Relaxed structures from a DFT study of interstitial C at the coincidence interface of Al3Sc(111) with Ti(0001)

They can include metastable forms and reference structures, such as a clean host or a free molecule. Learned potentials proposed many of the starting structures, and made any amorphous part.

A slab (Al54CSc18Ti48, net moment 10.1 μB), relaxed in r2SCAN with the first 24 atoms held:
121
Lattice="8.6688 5.0049 0 -8.6688 5.0049 0 0 0 34.34" pbc="T T F"
Ti -2.883 1.686 13.433
Ti -0.016 1.686 13.433
Ti 2.897 1.686 13.433
Ti -1.449 4.169 13.433
Ti 4.33 4.169 13.433
Ti -2.906 6.691 13.433
Ti 0.007 6.691 13.433
Ti 2.873 6.691 13.433
Ti 1.44 9.174 13.433
Ti -4.339 4.182 13.634
Ti 1.44 4.182 13.634
Ti 7.22 4.182 13.634
Al -1.449 0.899 15.823
Al -2.848 3.321 15.823
Al -0.051 3.321 15.823
Al 2.932 3.321 15.823
Al 5.728 3.321 15.823
Al -4.339 5.904 15.823
Al 1.44 5.904 15.823
Al 0.042 8.326 15.823
Al 2.839 8.326 15.823
Sc 1.44 0.845 15.938
Sc -1.449 5.85 15.938
Sc 4.33 5.85 15.938
C -4.336 5.802 5.373
Ti -4.338 7.504 6.321
Ti -5.782 5.006 6.413
Ti -2.893 5.005 6.415
Ti -4.338 2.513 6.508
Ti -1.447 2.491 6.533
Ti 1.423 2.525 6.537
Ti -1.431 7.529 6.534
Ti 1.44 7.498 6.533
Ti -0.016 0.017 6.551
Ti 0.01 5.022 6.552
Ti 2.877 5.003 6.554
Ti 5.783 5.005 6.556
Ti 2.886 1.686 8.701
Ti 4.329 4.141 8.724
Ti -7.222 4.183 8.735
Ti -1.452 4.182 8.735
Ti -2.893 6.692 8.7
Ti -0.008 6.685 8.749
Ti 2.901 6.678 8.732
Ti 5.76 6.68 8.734
Ti -0.001 1.679 8.75
Ti -4.339 4.161 8.764
Ti 1.432 4.181 8.787
Ti 7.23 4.181 8.786
Ti -1.452 2.514 11.138
Ti 4.331 2.504 11.101
Ti 1.445 7.518 11.137
Ti 1.449 2.545 11.218
Ti -4.339 2.553 11.216
Ti -5.753 5.005 11.194
Ti -2.923 5.004 11.194
Ti 0.028 4.991 11.224
Ti 2.858 4.996 11.222
Ti 5.804 4.996 11.222
Ti 8.633 4.991 11.224
Ti -1.456 7.551 11.218
Al -2.878 1.691 18.222
Al -0.021 1.691 18.223
Al 2.902 1.691 18.222
Sc -4.339 4.183 18.25
Al -1.45 4.161 18.221
Sc 1.44 4.183 18.25
Al 4.329 4.161 18.221
Sc 7.219 4.183 18.25
Al -2.911 6.695 18.224
Al 0.012 6.696 18.222
Al 2.868 6.695 18.223
Al 1.44 9.166 18.221
Al -0.01 0.013 20.619
Al -4.341 2.522 20.618
Sc -1.451 2.518 20.588
Al 1.438 2.522 20.618
Sc 4.328 2.518 20.588
Al -5.783 5.019 20.619
Al -2.899 5.018 20.619
Al -0.004 5.019 20.619
Al 2.88 5.018 20.619
Al 5.775 5.019 20.619
Al -1.451 7.527 20.618
Sc 1.438 7.523 20.588
Al -1.453 0.852 22.98
Sc 1.436 0.853 22.981
Al -5.787 3.355 22.978
Al -2.897 3.355 22.979
Al -0.008 3.355 22.978
Al 2.882 3.355 22.979
Al 5.772 3.355 22.978
Al -4.343 5.857 22.98
Sc -1.453 5.858 22.981
Al 1.437 5.857 22.98
Sc 4.326 5.858 22.981
Al -0.007 8.36 22.979
Sc -4.345 4.192 25.322
Sc 1.434 4.192 25.322
Sc 7.213 4.192 25.322
Al 0.014 1.676 25.378
Al 2.854 1.675 25.378
Al -7.234 4.223 25.375
Al -1.455 4.223 25.375
Al 4.324 4.223 25.375
Al -2.876 6.681 25.378
Al -0.035 6.679 25.378
Al 2.903 6.681 25.378
Al 5.744 6.679 25.378
Sc -1.457 2.53 27.661
Sc 4.322 2.53 27.662
Sc 1.433 7.535 27.661
Al 0.015 0.042 27.834
Al 1.433 2.498 27.835
Al -5.819 5.047 27.829
Al -2.874 5.047 27.834
Al -0.04 5.047 27.829
Al 2.905 5.047 27.834
Al 5.739 5.047 27.829
Al -1.457 7.503 27.835
Al 4.323 7.503 27.835

A slab (Al54CSc18Ti48, net moment 13.1 μB), relaxed in r2SCAN with the first 24 atoms held:
121
Lattice="8.6688 5.0049 0 -8.6688 5.0049 0 0 0 34.34" pbc="T T F"
Ti -2.883 1.686 13.433
Ti -0.016 1.686 13.433
Ti 2.897 1.686 13.433
Ti -1.449 4.169 13.433
Ti 4.33 4.169 13.433
Ti -2.906 6.691 13.433
Ti 0.007 6.691 13.433
Ti 2.873 6.691 13.433
Ti 1.44 9.174 13.433
Ti -4.339 4.182 13.634
Ti 1.44 4.182 13.634
Ti 7.22 4.182 13.634
Al -1.449 0.899 15.823
Al -2.848 3.321 15.823
Al -0.051 3.321 15.823
Al 2.932 3.321 15.823
Al 5.728 3.321 15.823
Al -4.339 5.904 15.823
Al 1.44 5.904 15.823
Al 0.042 8.326 15.823
Al 2.839 8.326 15.823
Sc 1.44 0.845 15.938
Sc -1.449 5.85 15.938
Sc 4.33 5.85 15.938
Ti -0.008 0.008 6.524
Ti -4.338 2.518 6.524
Ti -1.449 2.513 6.497
Ti 1.441 2.518 6.524
Ti 4.33 2.513 6.497
Ti -5.779 5.013 6.525
Ti -2.898 5.013 6.524
Ti 0 5.013 6.525
Ti 2.881 5.012 6.525
Ti 5.779 5.013 6.525
Ti -1.449 7.523 6.524
Ti 1.441 7.518 6.497
Ti -2.892 1.681 8.726
Ti -0.006 1.68 8.725
Ti 2.887 1.681 8.726
Ti -7.228 4.179 8.726
Ti -1.449 4.179 8.726
Ti 4.33 4.179 8.726
Ti -2.895 6.685 8.725
Ti -0.003 6.686 8.725
Ti 2.884 6.685 8.725
Ti -4.339 4.182 8.771
Ti 1.44 4.182 8.771
Ti 7.22 4.182 8.771
Ti -1.449 2.512 11.129
Ti 4.331 2.512 11.129
Ti 1.441 7.517 11.129
Ti -4.338 2.548 11.215
Ti 1.441 2.548 11.216
Ti -5.752 4.997 11.215
Ti -2.924 4.997 11.215
Ti 0.027 4.997 11.216
Ti 2.855 4.997 11.216
Ti 5.807 4.996 11.215
Ti 8.634 4.996 11.215
Ti -1.449 7.553 11.214
Al -2.879 1.692 18.222
Al -0.021 1.692 18.224
Al 2.901 1.693 18.222
Sc -4.34 4.184 18.245
Al -1.449 4.162 18.221
Al 4.327 4.162 18.221
Sc 7.218 4.184 18.243
Al -2.91 6.696 18.223
Al 0.013 6.696 18.222
Al 2.867 6.696 18.223
Al 1.439 9.169 18.222
Sc 1.439 4.184 18.26
Al -0.008 0.018 20.613
Al -4.342 2.52 20.613
Sc -1.451 2.52 20.589
Al 1.438 2.527 20.629
Sc 4.326 2.519 20.589
Al -5.786 5.022 20.613
Al -2.897 5.02 20.612
Al 0.002 5.016 20.628
Al 2.874 5.015 20.629
Al 5.771 5.02 20.613
Al -1.45 7.525 20.612
Sc 1.438 7.522 20.59
Sc 1.436 0.847 22.981
Al -1.453 0.857 22.974
Al -5.79 3.354 22.971
Al -2.895 3.356 22.972
Al 0.005 3.365 22.995
Al 2.868 3.365 22.995
Al 5.768 3.356 22.973
Al 1.436 5.843 22.996
Al -4.343 5.861 22.972
Sc -1.459 5.863 22.978
Sc 4.331 5.863 22.979
Al -0.005 8.359 22.973
Sc -4.344 4.195 25.3
Sc 7.214 4.193 25.303
Al -0.004 1.669 25.36
Al 2.875 1.67 25.358
Al -7.234 4.234 25.39
Al -1.471 4.208 25.361
Al 4.342 4.209 25.361
Al -2.871 6.677 25.383
Al -0.032 6.703 25.365
Al 2.901 6.704 25.364
Al 5.74 6.677 25.385
Sc 1.436 4.191 25.491
Sc -1.436 2.538 27.667
Sc 4.304 2.54 27.666
Sc 1.433 7.51 27.672
Al 1.435 2.236 27.752
Al -0.254 5.168 27.758
Al 3.127 5.172 27.758
Al -4.309 2.551 27.863
C 1.438 4.189 27.936
Al -5.788 4.986 27.859
Al -2.935 5.046 27.858
Al 5.804 5.047 27.853
Al -1.489 7.554 27.864
Al -0.012 9.989 27.867

A slab (Al54CSc18Ti48, net moment 13.1 μB), relaxed in r2SCAN with the first 24 atoms held:
121
Lattice="8.6688 5.0049 0 -8.6688 5.0049 0 0 0 34.34" pbc="T T F"
Ti -2.883 1.686 13.433
Ti -0.016 1.686 13.433
Ti 2.897 1.686 13.433
Ti -1.449 4.169 13.433
Ti 4.33 4.169 13.433
Ti -2.906 6.691 13.433
Ti 0.007 6.691 13.433
Ti 2.873 6.691 13.433
Ti 1.44 9.174 13.433
Ti -4.339 4.182 13.634
Ti 1.44 4.182 13.634
Ti 7.22 4.182 13.634
Al -1.449 0.899 15.823
Al -2.848 3.321 15.823
Al -0.051 3.321 15.823
Al 2.932 3.321 15.823
Al 5.728 3.321 15.823
Al -4.339 5.904 15.823
Al 1.44 5.904 15.823
Al 0.042 8.326 15.823
Al 2.839 8.326 15.823
Sc 1.44 0.845 15.938
Sc -1.449 5.85 15.938
Sc 4.33 5.85 15.938
Ti -1.45 2.503 6.341
Ti 0.004 0.005 6.362
Ti 5.766 5.009 6.363
Ti -4.391 2.548 6.484
Ti 1.493 2.548 6.484
Ti -5.783 5.026 6.533
Ti -2.904 4.99 6.536
Ti 0.006 4.989 6.537
Ti 2.884 5.026 6.533
Ti -4.323 7.512 6.502
Ti -1.449 7.464 6.478
Ti 1.424 7.513 6.502
C -1.449 0.84 7.532
Ti -2.91 1.693 8.734
Ti 0.012 1.693 8.734
Ti 2.896 1.688 8.732
Ti -7.213 4.17 8.737
Ti -1.449 4.199 8.747
Ti 4.314 4.17 8.737
Ti -2.893 6.679 8.728
Ti -0.005 6.679 8.729
Ti 2.875 6.693 8.732
Ti -4.349 4.192 8.781
Ti 1.451 4.192 8.781
Ti 7.22 4.179 8.78
Ti -1.449 2.518 11.104
Ti 4.334 2.514 11.132
Ti 1.438 7.519 11.132
Ti -4.343 2.553 11.211
Ti 1.446 2.552 11.211
Ti -5.757 4.998 11.22
Ti -2.925 4.995 11.22
Ti 0.028 4.995 11.22
Ti 2.86 4.998 11.22
Ti 5.796 4.997 11.19
Ti 8.645 4.997 11.189
Ti -1.449 7.548 11.209
Al -2.878 1.691 18.222
Al -0.021 1.69 18.224
Al 2.902 1.691 18.222
Sc -4.339 4.183 18.25
Al -1.45 4.161 18.221
Sc 1.44 4.183 18.25
Al 4.329 4.161 18.221
Al -2.911 6.696 18.223
Al 0.012 6.696 18.222
Al 2.868 6.696 18.223
Al 1.44 9.166 18.221
Sc 7.219 4.183 18.25
Al -0.01 0.013 20.619
Al -4.341 2.522 20.618
Sc -1.451 2.518 20.588
Al 1.438 2.522 20.618
Sc 4.328 2.518 20.588
Al -5.783 5.019 20.619
Al -2.9 5.018 20.619
Al -0.004 5.019 20.619
Al 2.88 5.018 20.619
Al 5.775 5.019 20.619
Al -1.451 7.528 20.618
Sc 1.438 7.523 20.588
Al -1.453 0.852 22.98
Sc 1.437 0.853 22.981
Al -5.787 3.355 22.978
Al -2.897 3.355 22.979
Al -0.008 3.355 22.978
Al 2.882 3.355 22.979
Al 5.772 3.355 22.978
Al -4.343 5.857 22.98
Sc -1.453 5.858 22.981
Al 1.437 5.857 22.98
Sc 4.326 5.858 22.981
Al -0.007 8.36 22.979
Sc -4.345 4.192 25.322
Sc 1.434 4.192 25.322
Sc 7.213 4.192 25.322
Al 0.014 1.676 25.378
Al 2.854 1.674 25.378
Al -7.234 4.223 25.375
Al -1.455 4.223 25.375
Al 4.324 4.223 25.375
Al -2.876 6.68 25.378
Al -0.035 6.679 25.378
Al 2.903 6.68 25.378
Al 5.744 6.679 25.378
Sc -1.457 2.53 27.662
Sc 4.322 2.53 27.661
Sc 1.433 7.535 27.661
Al 0.015 0.042 27.834
Al 1.433 2.498 27.835
Al -5.819 5.047 27.829
Al -2.874 5.047 27.834
Al -0.04 5.047 27.829
Al 2.905 5.047 27.834
Al 5.74 5.047 27.829
Al -1.457 7.503 27.835
Al 4.323 7.503 27.835

A slab (Al54CSc18Ti48, net moment 10 μB), relaxed in r2SCAN with the first 24 atoms held:
121
Lattice="8.6688 5.0049 0 -8.6688 5.0049 0 0 0 34.34" pbc="T T F"
Ti -2.883 1.686 13.433
Ti -0.016 1.686 13.433
Ti 2.897 1.686 13.433
Ti -1.449 4.169 13.433
Ti 4.33 4.169 13.433
Ti -2.906 6.691 13.433
Ti 0.007 6.691 13.433
Ti 2.873 6.691 13.433
Ti 1.44 9.174 13.433
Ti -4.339 4.182 13.634
Ti 1.44 4.182 13.634
Ti 7.22 4.182 13.634
Al -1.449 0.899 15.823
Al -2.848 3.321 15.823
Al -0.051 3.321 15.823
Al 2.932 3.321 15.823
Al 5.728 3.321 15.823
Al -4.339 5.904 15.823
Al 1.44 5.904 15.823
Al 0.042 8.326 15.823
Al 2.839 8.326 15.823
Sc 1.44 0.845 15.938
Sc -1.449 5.85 15.938
Sc 4.33 5.85 15.938
C 0.931 3.883 6.243
Ti 2.719 4.916 6.259
Ti 1.67 2.07 6.49
Ti -5.568 4.919 6.516
Ti 5.75 5.049 6.529
Ti -0.271 5.429 6.49
Ti -4.284 7.489 6.503
Ti 4.35 7.472 6.531
Ti 1.446 7.573 6.502
Ti -1.422 7.747 6.513
Ti -0.96 2.791 6.611
Ti -2.923 4.868 6.619
Ti 8.527 5.056 6.618
Ti 1.311 4.103 8.506
Ti 4.22 4.191 8.648
Ti 2.841 6.579 8.65
Ti -2.837 1.707 8.662
Ti -7.189 4.244 8.681
Ti -2.816 6.682 8.68
Ti -5.667 6.597 8.815
Ti -0.018 6.824 8.813
Ti 0.007 1.641 8.875
Ti -4.374 4.093 8.875
Ti -1.473 4.204 8.876
Ti 7.127 4.19 8.873
Ti -1.479 2.493 11.146
Ti 4.373 2.525 11.131
Ti 1.473 7.546 11.132
Ti -4.328 2.518 11.217
Ti 1.447 2.568 11.178
Ti -5.779 4.994 11.226
Ti -2.954 5.019 11.23
Ti 0.049 4.992 11.177
Ti 2.821 4.975 11.157
Ti 5.785 5.019 11.217
Ti -1.463 7.528 11.226
Ti -0.03 9.964 11.229
Al -2.878 1.691 18.222
Al -0.021 1.69 18.224
Al 2.902 1.691 18.222
Al -1.451 4.161 18.221
Sc 1.44 4.183 18.248
Al 4.329 4.161 18.22
Al -2.911 6.696 18.224
Al 0.012 6.697 18.222
Al 2.868 6.696 18.223
Al 1.44 9.166 18.221
Sc -4.34 4.183 18.251
Sc 7.219 4.183 18.25
Al -0.01 0.013 20.619
Al -4.341 2.522 20.618
Sc -1.451 2.518 20.589
Al 1.438 2.522 20.618
Sc 4.328 2.518 20.589
Al -5.784 5.019 20.619
Al -2.9 5.018 20.619
Al -0.004 5.019 20.619
Al 2.88 5.018 20.619
Al 5.775 5.019 20.619
Al -1.451 7.527 20.618
Sc 1.438 7.522 20.589
Al -1.453 0.852 22.98
Sc 1.436 0.853 22.981
Al -5.787 3.355 22.978
Al -2.897 3.355 22.979
Al -0.008 3.355 22.978
Al 2.882 3.355 22.979
Al 5.771 3.355 22.978
Al -4.343 5.857 22.98
Sc -1.453 5.858 22.981
Al 1.437 5.857 22.98
Sc 4.326 5.858 22.981
Al -0.007 8.36 22.979
Sc -4.345 4.192 25.322
Sc 1.434 4.192 25.322
Sc 7.213 4.192 25.322
Al 0.014 1.676 25.378
Al 2.854 1.674 25.379
Al -7.234 4.223 25.375
Al -1.455 4.223 25.375
Al 4.324 4.223 25.375
Al -2.876 6.681 25.378
Al -0.035 6.679 25.378
Al 2.903 6.68 25.378
Al 5.744 6.679 25.378
Sc -1.457 2.53 27.661
Sc 4.322 2.53 27.662
Sc 1.433 7.535 27.662
Al 0.015 0.042 27.834
Al 1.433 2.498 27.835
Al -5.819 5.047 27.829
Al -2.874 5.047 27.834
Al -0.04 5.047 27.829
Al 2.905 5.047 27.834
Al 5.739 5.047 27.829
Al -1.457 7.503 27.835
Al 4.323 7.503 27.835

A slab (Al54CSc18Ti48, net moment 13 μB), relaxed in r2SCAN with the first 24 atoms held:
121
Lattice="8.6688 5.0049 0 -8.6688 5.0049 0 0 0 34.34" pbc="T T F"
Ti -2.883 1.686 13.433
Ti -0.016 1.686 13.433
Ti 2.897 1.686 13.433
Ti -1.449 4.169 13.433
Ti 4.33 4.169 13.433
Ti -2.906 6.691 13.433
Ti 0.007 6.691 13.433
Ti 2.873 6.691 13.433
Ti 1.44 9.174 13.433
Ti -4.339 4.182 13.634
Ti 1.44 4.182 13.634
Ti 7.22 4.182 13.634
Al -1.449 0.899 15.823
Al -2.848 3.321 15.823
Al -0.051 3.321 15.823
Al 2.932 3.321 15.823
Al 5.728 3.321 15.823
Al -4.339 5.904 15.823
Al 1.44 5.904 15.823
Al 0.042 8.326 15.823
Al 2.839 8.326 15.823
Sc 1.44 0.845 15.938
Sc -1.449 5.85 15.938
Sc 4.33 5.85 15.938
Ti -0.008 0.007 6.525
Ti -4.338 2.518 6.524
Ti -1.449 2.512 6.497
Ti 1.441 2.518 6.524
Ti 4.331 2.512 6.496
Ti -5.779 5.012 6.525
Ti -2.898 5.012 6.525
Ti 0 5.012 6.524
Ti 2.881 5.012 6.524
Ti 5.78 5.012 6.525
Ti -1.449 7.523 6.524
Ti 1.441 7.517 6.497
Ti -2.892 1.68 8.725
Ti -0.006 1.68 8.725
Ti 2.888 1.681 8.725
Ti -7.228 4.178 8.726
Ti -1.449 4.178 8.726
Ti 4.33 4.178 8.725
Ti -2.896 6.685 8.725
Ti -0.002 6.685 8.725
Ti 2.884 6.685 8.725
Ti -4.339 4.182 8.771
Ti 1.44 4.182 8.771
Ti 7.22 4.182 8.771
Ti -1.448 2.512 11.129
Ti 4.331 2.512 11.129
Ti 1.441 7.517 11.129
Ti -4.338 2.548 11.215
Ti 1.441 2.548 11.215
Ti -5.752 4.996 11.216
Ti -2.924 4.996 11.215
Ti 0.027 4.997 11.216
Ti 2.855 4.996 11.215
Ti 5.807 4.996 11.216
Ti 8.634 4.997 11.215
Ti -1.448 7.553 11.215
Al -2.877 1.691 18.221
Al -0.02 1.69 18.224
Al 2.901 1.692 18.221
Sc -4.34 4.183 18.249
Al -1.45 4.162 18.221
Sc 1.44 4.183 18.249
Al 4.329 4.163 18.221
Sc 7.218 4.183 18.249
Al -2.911 6.696 18.222
Al 0.009 6.695 18.223
Al 2.867 6.695 18.222
Al 1.438 9.167 18.221
Al -0.012 0.013 20.624
Al -4.341 2.52 20.611
Sc -1.443 2.517 20.586
Al 1.444 2.522 20.624
Sc 4.328 2.52 20.589
Al -5.79 5.02 20.615
Al -2.893 5.019 20.614
Al -0.003 5.019 20.623
Al 2.876 5.021 20.621
Al 5.778 5.022 20.621
Al -1.457 7.526 20.624
Sc 1.429 7.522 20.586
Al -2.881 3.347 22.943
Al -4.343 5.859 22.948
Al 2.863 8.351 22.943
Al -1.449 0.85 22.983
Sc 1.45 0.848 23.006
Al 0.012 3.353 22.987
Al 2.901 3.362 22.987
Al 5.752 3.362 22.987
Sc -1.467 5.853 23.007
Al 1.432 5.855 22.984
Sc 4.326 5.869 22.986
Al -0.028 8.358 22.986
Sc -4.344 4.147 25.254
Sc 1.458 4.193 25.34
Sc 7.192 4.194 25.34
Al 0.036 1.667 25.422
Al 2.884 1.705 25.405
Al -7.274 4.199 25.354
Al -1.414 4.2 25.355
Al 4.325 4.261 25.388
Al -2.9 6.709 25.407
Al -0.053 6.673 25.421
Al 2.891 6.68 25.378
Al 5.759 6.68 25.377
C -4.345 5.885 26.609
Sc -1.468 2.59 27.663
Sc 1.446 7.596 27.663
Al -0.013 0.093 27.847
Sc 4.323 2.655 27.795
Al -5.815 5.047 27.795
Al -2.876 5.047 27.799
Al -0.01 5.1 27.839
Al 5.744 5.159 27.845
Al -4.344 2.563 27.859
Al 1.384 2.555 27.926
Al 2.902 5.159 27.851
Al -1.404 7.56 27.926
